Relaxed crystal structures

PbSi7 (P-43m), relaxed in r2SCAN:
{"group": "P-43m", "cell": {"a": 5.614}, "sites": [["Pb", "1a", 0, 0, 0], ["Si", "3c", 0, 0.5, 0.5], ["Si", "4e", 0.2647, 0.2647, 0.2647]]}

PbGe7 (P-43m), relaxed in r2SCAN:
{"group": "P-43m", "cell": {"a": 5.843}, "sites": [["Pb", "1a", 0, 0, 0], ["Ge", "3c", 0, 0.5, 0.5], ["Ge", "4e", 0.2615, 0.2615, 0.2615]]}

PbSn7 (P-43m), relaxed in r2SCAN:
{"group": "P-43m", "cell": {"a": 6.615}, "sites": [["Pb", "1a", 0, 0, 0], ["Sn", "3c", 0, 0.5, 0.5], ["Sn", "4e", 0.2532, 0.2532, 0.2532]]}

PbGe7 (P-43m), relaxed in LDA:
{"group": "P-43m", "cell": {"a": 5.782}, "sites": [["Pb", "1a", 0, 0, 0], ["Ge", "3c", 0, 0.5, 0.5], ["Ge", "4e", 0.2617, 0.2617, 0.2617]]}
